Relaxed surfaces of Pd13Mg3Si2 (P4/mmm)

Miller indices refer to the conventional cell with roughly a = 3.9 Å, c = 17.3 Å. A slab's termination, or an adsorbate's site, needn't be the most stable one. Unless it was free, the lattice is the bulk crystal's, which may come from another functional.

A (001) slab (6 Mg, 26 Pd and 4 Si atoms), relaxed in r2SCAN with the first 16 atoms held:
36
Lattice="5.5724 0 0 0 5.5724 0 0 0 29.9998" pbc="T T F"
Pd 0 0 12.025
Mg 2.786 0 11.986
Mg 0 2.786 11.986
Pd 2.786 2.786 12.025
Pd 1.393 1.393 13.992
Pd 4.179 1.393 13.992
Pd 1.393 4.179 13.992
Pd 4.179 4.179 13.992
Pd 0 0 15.958
Mg 2.786 0 15.998
Mg 0 2.786 15.998
Pd 2.786 2.786 15.958
Pd 1.393 1.393 17.989
Pd 4.179 1.393 17.989
Pd 1.393 4.179 17.989
Pd 4.179 4.179 17.989
Pd 1.785 1.001 7.278
Pd 4.571 1.785 7.278
Pd 1.001 3.788 7.278
Pd 3.788 4.571 7.278
Si 0 0 8.556
Si 2.786 2.786 8.556
Pd 4.083 1.297 9.982
Pd 1.297 1.489 9.982
Pd 4.275 4.083 9.982
Pd 1.489 4.275 9.982
Si 0 0 19.377
Si 2.786 2.786 19.377
Pd 1.393 1.393 20.815
Pd 4.179 1.393 20.815
Pd 1.393 4.179 20.815
Pd 4.179 4.179 20.815
Mg 2.786 0 22.71
Mg 0 2.786 22.71
Pd 0 0 22.806
Pd 2.786 2.786 22.806

A (115) slab (15 Mg, 65 Pd and 10 Si atoms), relaxed in r2SCAN:
90
Lattice="5.5724 0 0 2.7862 22.5218 0 0 0 23.6439" pbc="T T F"
Pd 1.367 9.855 7.215
Pd 4.205 9.855 7.215
Pd 1.373 1.046 7.319
Pd 4.199 1.046 7.319
Mg 2.786 12.272 7.362
Pd 5.572 12.314 7.358
Mg 2.786 3.517 7.506
Pd 5.572 3.501 7.488
Si 2.786 7.95 7.519
Pd 4.168 14.748 7.473
Pd 6.977 14.748 7.473
Pd 1.384 5.999 7.583
Pd 4.189 5.999 7.583
Pd 2.786 17.177 7.583
Mg 5.572 17.239 7.636
Si 5.572 21.648 7.612
Pd 4.165 19.69 7.697
Pd 6.98 19.69 7.697
Pd 1.374 8.163 9.417
Pd 4.199 8.163 9.417
Pd 2.786 10.594 9.522
Mg 5.572 10.613 9.517
Pd 4.162 21.862 9.512
Pd 6.983 21.862 9.512
Pd 2.786 1.769 9.614
Mg 5.572 1.802 9.639
Si 5.572 6.19 9.574
Pd 4.176 13.022 9.631
Pd 6.968 13.022 9.631
Mg 2.786 15.478 9.739
Pd 5.572 15.464 9.735
Si 2.786 19.886 9.687
Pd 1.393 4.233 9.783
Pd 4.179 4.233 9.783
Pd 4.175 17.926 9.9
Pd 6.97 17.926 9.9
Pd 1.386 6.438 11.571
Pd 4.187 6.438 11.571
Mg 2.786 8.877 11.713
Pd 4.18 20.133 11.682
Pd 6.965 20.133 11.682
Mg 2.786 0.059 11.822
Pd 5.572 0.059 11.822
Si 2.786 4.477 11.765
Pd 5.572 8.906 11.753
Pd 4.179 11.32 11.822
Pd 6.965 11.32 11.822
Pd 2.786 13.733 11.891
Mg 5.572 13.762 11.931
Si 5.572 18.162 11.879
Pd 1.393 2.507 11.962
Pd 4.179 2.507 11.962
Pd 4.172 16.201 12.072
Pd 6.973 16.201 12.072
Pd 1.389 4.714 13.744
Pd 4.183 4.714 13.744
Pd 2.786 7.176 13.909
Mg 5.572 7.161 13.905
Pd 4.179 18.407 13.861
Pd 6.965 18.407 13.861
Si 5.572 2.754 13.957
Pd 1.39 9.618 14.012
Pd 4.182 9.618 14.012
Mg 2.786 20.837 14.005
Pd 5.572 20.87 14.03
Pd 1.376 0.777 14.132
Pd 4.197 0.777 14.132
Mg 2.786 12.027 14.127
Pd 5.572 12.045 14.122
Si 2.786 16.45 14.07
Pd 4.16 14.477 14.227
Pd 6.985 14.477 14.227
Pd 1.379 2.949 15.947
Pd 4.194 2.949 15.947
Si 2.786 0.991 16.031
Mg 2.786 5.401 16.008
Pd 5.572 5.463 16.061
Si 5.572 14.689 16.125
Pd 4.17 16.641 16.06
Pd 6.975 16.641 16.06
Mg 5.572 19.123 16.138
Pd 1.382 7.892 16.171
Pd 4.191 7.892 16.171
Pd 2.786 19.138 16.156
Pd 2.786 10.326 16.286
Mg 5.572 10.368 16.282
Pd 4.16 21.594 16.325
Pd 6.985 21.594 16.325
Pd 4.153 12.784 16.429
Pd 6.992 12.784 16.429

A (100) slab (9 Mg, 39 Pd and 6 Si atoms), relaxed in r2SCAN with the first 18 atoms held:
54
Lattice="3.9403 0 0 0 17.6964 0 0 0 24.1706" pbc="T T F"
Pd 1.97 0 11.1
Pd 0 1.967 11.1
Pd 1.97 3.998 11.1
Si 0 5.412 11.1
Pd 1.97 6.832 11.1
Pd 0 8.848 11.1
Pd 1.97 10.865 11.1
Si 0 12.284 11.1
Pd 1.97 13.699 11.1
Pd 0 15.73 11.1
Pd 0 0 13.07
Mg 1.97 2.006 13.07
Pd 0 3.998 13.07
Pd 0 6.832 13.07
Mg 1.97 8.848 13.07
Pd 0 10.865 13.07
Pd 0 13.699 13.07
Mg 1.97 15.69 13.07
Pd 1.97 4.005 7.141
Pd 1.97 6.797 7.13
Pd 1.97 10.899 7.13
Pd 1.97 13.692 7.141
Pd 0 1.993 7.215
Si 0 5.406 7.222
Pd 0 8.848 7.191
Si 0 12.29 7.222
Pd 0 15.703 7.215
Pd 1.97 0 7.26
Pd 0 0 9.147
Mg 1.97 1.989 9.13
Pd 0 3.989 9.139
Pd 0 6.85 9.128
Mg 1.97 8.848 9.108
Pd 0 10.846 9.128
Pd 0 13.707 9.139
Mg 1.97 15.708 9.13
Pd 1.97 0 15.023
Pd 0 1.984 15.041
Pd 1.97 4.01 15.045
Pd 1.97 6.827 15.049
Pd 0 8.848 15.047
Pd 1.97 10.87 15.049
Pd 1.97 13.686 15.045
Pd 0 15.712 15.041
Si 0 5.419 15.064
Si 0 12.278 15.064
Pd 0 0 16.947
Mg 1.97 1.984 16.911
Mg 1.97 8.848 16.902
Mg 1.97 15.712 16.911
Pd 0 3.99 16.985
Pd 0 6.84 16.996
Pd 0 10.856 16.996
Pd 0 13.707 16.985

A (113) slab (15 Mg, 65 Pd and 10 Si atoms), relaxed in r2SCAN:
90
Lattice="5.5724 0 0 2.7862 19.5711 0 0 0 26.5009" pbc="T T F"
Si 5.572 10.931 7.414
Pd 1.4 1.788 7.532
Pd 4.172 1.788 7.532
Pd 1.425 9.165 7.792
Pd 4.148 9.165 7.792
Pd 2.786 18.98 7.895
Mg 5.572 19.015 7.981
Pd 2.786 6.745 8.246
Mg 5.572 6.789 8.244
Pd 4.171 16.644 8.314
Pd 6.974 16.644 8.314
Pd 1.418 4.385 8.586
Pd 4.154 4.385 8.586
Mg 2.786 14.26 8.665
Pd 5.572 14.258 8.666
Pd 4.159 11.859 8.961
Pd 6.985 11.859 8.961
Si 5.572 2.549 9.277
Si 2.786 9.93 9.637
Pd 1.38 0.641 10.016
Pd 4.193 0.641 10.016
Pd 1.401 8.023 10.307
Pd 4.171 8.023 10.307
Mg 2.786 17.808 10.4
Pd 5.572 17.787 10.405
Mg 2.786 5.61 10.726
Pd 5.572 5.583 10.685
Pd 4.177 15.411 10.777
Pd 6.968 15.411 10.777
Pd 1.395 3.202 11.148
Pd 4.178 3.202 11.148
Pd 2.786 13.043 11.134
Mg 5.572 13.019 11.111
Pd 4.184 10.605 11.477
Pd 6.961 10.605 11.477
Si 2.786 1.332 11.845
Si 5.572 8.726 12.133
Pd 4.181 19.028 12.51
Pd 6.964 19.028 12.51
Pd 1.381 6.827 12.812
Pd 4.191 6.827 12.812
Pd 2.786 16.592 12.881
Mg 5.572 16.63 12.908
Pd 2.786 4.431 13.25
Mg 5.572 4.431 13.25
Pd 4.179 14.216 13.25
Pd 6.965 14.216 13.25
Mg 2.786 11.803 13.593
Pd 5.572 11.841 13.62
Pd 1.381 2.035 13.689
Pd 4.191 2.035 13.689
Pd 1.395 9.405 13.991
Pd 4.178 9.405 13.991
Si 5.572 0.135 14.368
Si 2.786 7.53 14.656
Pd 4.175 17.827 15.024
Pd 6.97 17.827 15.024
Pd 1.395 5.659 15.353
Pd 4.178 5.659 15.353
Mg 2.786 15.414 15.39
Pd 5.572 15.389 15.367
Pd 4.182 13.022 15.724
Pd 6.963 13.022 15.724
Mg 2.786 3.252 15.775
Pd 5.572 3.279 15.816
Pd 2.786 10.646 16.096
Mg 5.572 10.625 16.101
Pd 1.401 0.839 16.194
Pd 4.171 0.839 16.194
Pd 1.38 8.22 16.484
Pd 4.193 8.22 16.484
Si 5.572 18.502 16.864
Si 5.572 6.312 17.224
Pd 4.199 16.573 17.54
Pd 6.946 16.573 17.54
Pd 2.786 14.175 17.835
Mg 5.572 14.172 17.836
Pd 1.418 4.477 17.915
Pd 4.154 4.477 17.915
Pd 4.188 11.789 18.187
Pd 6.957 11.789 18.187
Pd 2.786 2.117 18.255
Mg 5.572 2.073 18.257
Mg 2.786 9.418 18.52
Pd 5.572 9.452 18.606
Pd 4.211 19.268 18.709
Pd 6.934 19.268 18.709
Pd 1.4 7.073 18.969
Pd 4.172 7.073 18.969
Si 2.786 17.502 19.087
